Relaxed point defects in SiAu5Al6Ga6 (Cm)

Each is one defect in a periodic cell, named by the atoms that it adds and removes. Nearby atoms may have rearranged, and its site needn't be the most stable one. Unless it was free, the lattice is the bulk crystal's, which may come from another functional.

One interstitial H atom (Al18Au15Ga18HSi3), relaxed in r2SCAN with the lattice free:
55
Lattice="1.37 -6.3676 7.0376 1.3701 6.3675 7.0377 -12.4564 0.0001 -7.2989" pbc="T T T"
Au -10.138 0.014 -4.034
Ga -7.68 0.014 -3.143
Ga -11.156 -2.142 -2.956
Ga -11.156 2.169 -2.956
H -8.388 0.014 -1.555
Al -10.116 0.014 -1.417
Al -9.784 -4.185 -1.138
Al -9.784 4.212 -1.138
Al -6.116 -2.087 -1.019
Al -2.547 0.014 -0.985
Al -6.116 2.114 -1.019
Au -11.019 -2.093 -0.283
Au -11.019 2.121 -0.283
Au -7.362 -4.21 -0.172
Si -7.128 0.014 0.098
Ga -8.558 -2.014 0.683
Ga -8.558 2.041 0.684
Ga -4.794 0.014 0.951
Al -7.364 -4.199 2.428
Al -7.364 4.226 2.428
Al -0.083 0.014 2.532
Al -3.632 -2.155 2.58
Al -7.162 0.014 2.63
Al -3.632 2.182 2.58
Au -8.526 -2.066 3.315
Au -8.526 2.093 3.315
Au -4.901 -4.282 3.416
Au -4.901 4.309 3.416
Au -1.176 -2.128 3.472
Au -1.176 2.155 3.472
Au -4.715 0.014 3.56
Ga -9.827 0.014 4.127
Ga -6.067 -2.122 4.236
Ga -6.067 2.149 4.236
Ga -2.426 -4.243 4.324
Ga -2.426 4.27 4.324
Ga -2.311 0.014 4.454
Al -1.024 -2.147 6.077
Al -4.755 0.014 6.115
Al -1.024 2.174 6.077
Au -5.992 -2.13 6.865
Au -2.292 -4.21 6.975
Si -2.243 0.014 7.014
Au -2.292 4.237 6.975
Ga -7.356 0.014 7.498
Ga -3.542 -2.081 7.822
Ga -3.542 2.108 7.822
Ga 0.174 -4.234 7.877
Ga 0.162 0.013 7.907
Ga 0.174 4.261 7.877
Al 1.477 -2.097 9.66
Al -2.217 0.013 9.656
Al 1.477 2.124 9.66
Au 0.207 0.013 10.503
Si 2.685 0.013 13.973
